Relaxed point defects in HfK2O3 (Cmcm)

Each is one defect in a periodic cell, named by the atoms that it adds and removes. Nearby atoms may have rearranged, and its site needn't be the most stable one. Unless it was free, the lattice is the bulk crystal's, which may come from another functional.

One interstitial He atom (HeHf2K4O6), relaxed in r2SCAN with the lattice free:
13
Lattice="0.4431 -0.0674 5.9188 6.0704 3.4718 12.1941 -4.3881 3.602 11.3967" pbc="T T T"
Hf 0.696 0.559 7.52
K 2.594 2.843 11.141
He -1.52 1.881 11.814
O 4.935 3.249 12.556
O 1.082 2.414 13.429
O -2.724 3.406 14.238
O 5.139 3.735 15.511
K -0.415 2.895 15.597
O 1.335 4.729 16.326
O -2.521 3.898 17.192
K -0.177 4.31 18.615
K 3.269 4.177 20.072
Hf 1.72 6.584 22.231
